Relaxed structures: I4/mmm TiGa3(001) on P4/nmm WO3(001)

2 cells of TiGa3(001) on 1 of WO3(001), with [1-10] along [100]; the film is strained by +0.0% and +0.0% in the plane and +0.2% along its normal. The learned potential PET-MAD placed the film on the substrate, for up to three pairs of terminations. DFT then relaxed up to 6 Å on each side of the interface, with the rest of the substrate held and the rest of the film rigid, and the same atoms of each slab alone.

The interface (18 Ga, 36 O, 6 Ti and 12 W atoms), relaxed in r2SCAN+rVV10:
72
Lattice="5.3025 0 0 0 5.3025 0 0 0 50.4" pbc="T T F"
O 0 2.65 7.351
W 0.006 2.653 9.036
O 1.351 1.299 9.311
O 3.949 1.298 9.313
O 1.346 4.006 9.301
O 3.942 3.998 9.301
W 2.656 0.001 9.727
O 5.3 2.655 11.359
O 2.653 5.3 11.445
W 0 2.651 13.114
O 1.326 1.326 13.37
O 3.977 1.326 13.37
O 1.326 3.977 13.37
O 3.977 3.977 13.37
W 2.651 0 13.627
O 0 2.651 15.281
O 2.651 0 15.38
W 0 2.651 17.034
O 1.326 1.326 17.291
O 3.977 1.326 17.291
O 1.326 3.977 17.291
O 3.977 3.977 17.291
W 2.651 0 17.547
O 0 2.651 19.201
O 2.651 0 19.3
W 0 2.651 20.954
O 1.326 1.326 21.211
O 3.977 1.326 21.211
O 1.326 3.977 21.211
O 3.977 3.977 21.211
W 2.651 0 21.467
O 0 2.651 23.121
O 2.651 0 23.221
W 0 2.651 24.875
O 1.326 1.326 25.131
O 3.977 1.326 25.131
O 1.326 3.977 25.131
O 3.977 3.977 25.131
W 2.645 5.293 25.242
O 0.096 2.803 27.078
O 2.601 5.224 27.155
W 0.02 2.66 28.796
W 2.699 0.029 28.998
O 4.135 1.237 29.024
O 1.451 1.458 28.999
O 3.883 3.854 29.069
O 1.179 4.062 29.613
O 2.769 0.167 30.976
Ti 1.37 4.235 31.63
Ga 1.098 1.659 32.184
Ga 4.093 3.002 32.349
Ti 4.036 0.306 32.369
Ga 0.062 4.299 34.405
Ga 2.644 4.287 34.371
Ga 2.61 1.563 34.464
Ga 5.236 1.583 34.569
Ti 1.302 0.263 36.601
Ga 3.945 0.268 36.606
Ga 1.302 2.926 36.599
Ti 3.949 2.938 36.569
Ga 2.632 1.6 38.772
Ga 5.282 1.599 38.776
Ga 2.631 4.25 38.776
Ga 5.283 4.251 38.772
Ti 3.951 0.27 40.873
Ti 1.3 2.921 40.873
Ga 1.302 0.271 40.984
Ga 3.954 2.923 40.984
Ga 2.627 1.604 43.115
Ga 5.281 1.6 43.111
Ga 2.63 4.251 43.111
Ga 5.278 4.255 43.115

The strained slab of I4/mmm TiGa3(001) alone (18 Ga and 6 Ti atoms), relaxed in r2SCAN+rVV10:
24
Lattice="5.3025 0 0 0 5.3025 0 0 0 25.6" pbc="T T F"
Ga 1.277 0.329 7.255
Ga 3.929 2.98 7.262
Ti 3.929 0.329 7.622
Ti 1.278 2.981 7.622
Ga 2.604 1.657 9.668
Ga 5.256 1.655 9.668
Ga 2.604 4.308 9.668
Ga 5.255 4.308 9.669
Ga 3.928 0.33 11.813
Ga 1.277 2.982 11.813
Ti 1.277 0.33 11.912
Ti 3.928 2.982 11.912
Ga 2.605 1.658 14.07
Ga 5.255 1.657 14.074
Ga 2.604 4.309 14.074
Ga 5.257 4.31 14.07
Ti 3.925 0.328 16.172
Ti 1.273 2.979 16.172
Ga 1.276 0.33 16.282
Ga 3.927 2.981 16.282
Ga 2.6 1.662 18.413
Ga 5.254 1.658 18.41
Ga 2.603 4.31 18.41
Ga 5.252 4.313 18.413

The interface (18 Ga, 36 O, 6 Ti and 12 W atoms), relaxed in r2SCAN+rVV10:
72
Lattice="5.3025 0 0 0 5.3025 0 0 0 50.4" pbc="T T F"
O 0 2.65 7.143
W 0.006 2.653 8.828
O 1.351 1.299 9.103
O 3.949 1.298 9.104
O 1.346 4.006 9.093
O 3.942 3.998 9.093
W 2.656 0.001 9.519
O 5.3 2.655 11.151
O 2.653 5.3 11.236
W 0 2.651 12.905
O 1.326 1.326 13.162
O 3.977 1.326 13.162
O 1.326 3.977 13.162
O 3.977 3.977 13.162
W 2.651 0 13.418
O 0 2.651 15.072
O 2.651 0 15.171
W 0 2.651 16.826
O 1.326 1.326 17.082
O 3.977 1.326 17.082
O 1.326 3.977 17.082
O 3.977 3.977 17.082
W 2.651 0 17.339
O 0 2.651 18.993
O 2.651 0 19.092
W 0 2.651 20.746
O 1.326 1.326 21.003
O 3.977 1.326 21.003
O 1.326 3.977 21.003
O 3.977 3.977 21.003
W 2.651 0 21.259
O 0 2.651 22.913
O 2.651 0 23.012
W 0 2.651 24.666
O 1.326 1.326 24.923
O 3.977 1.326 24.923
O 1.326 3.977 24.923
O 3.977 3.977 24.923
W 2.655 0 25.086
O 5.246 2.647 26.833
O 2.681 5.302 26.962
W 0.002 2.645 28.553
O 1.297 1.325 28.891
O 1.335 3.929 28.888
W 2.662 5.297 28.87
O 3.982 1.358 29.006
O 4.02 3.971 28.999
O 2.552 5.29 30.817
Ga 2.175 1.375 32.103
Ga 2.177 3.896 32.099
Ga 4.95 1.338 32.206
Ga 4.952 3.924 32.206
Ti 3.526 2.634 34.113
Ti 0.926 5.283 34.213
Ga 3.556 5.284 34.198
Ga 0.863 2.632 34.425
Ga 2.252 1.301 36.373
Ga 4.885 1.291 36.393
Ga 2.252 3.963 36.374
Ga 4.885 3.972 36.393
Ti 0.917 2.632 38.52
Ti 3.568 5.283 38.52
Ga 3.569 2.632 38.637
Ga 0.918 5.283 38.637
Ga 2.251 1.305 40.739
Ga 4.902 1.309 40.738
Ga 2.251 3.96 40.738
Ga 4.902 3.956 40.739
Ti 3.568 2.624 42.857
Ti 0.916 5.275 42.857
Ga 0.918 2.624 43.282
Ga 3.57 5.275 43.282

The strained slab of I4/mmm TiGa3(001) alone (18 Ga and 6 Ti atoms), relaxed in r2SCAN+rVV10:
24
Lattice="5.3025 0 0 0 5.3025 0 0 0 25.6" pbc="T T F"
Ga 2.25 1.303 7.189
Ga 4.901 1.302 7.188
Ga 2.249 3.954 7.188
Ga 4.901 3.953 7.189
Ti 3.575 2.628 9.333
Ti 0.923 5.279 9.333
Ga 0.923 2.628 9.365
Ga 3.575 5.279 9.365
Ga 2.249 1.302 11.505
Ga 4.9 1.302 11.505
Ga 2.249 3.953 11.505
Ga 4.9 3.953 11.505
Ti 0.923 2.627 13.654
Ti 3.574 5.278 13.654
Ga 3.574 2.627 13.771
Ga 0.923 5.278 13.771
Ga 2.256 1.3 15.873
Ga 4.908 1.304 15.872
Ga 2.256 3.955 15.872
Ga 4.907 3.951 15.873
Ti 3.573 2.619 17.991
Ti 0.922 5.27 17.991
Ga 0.924 2.619 18.416
Ga 3.575 5.271 18.416
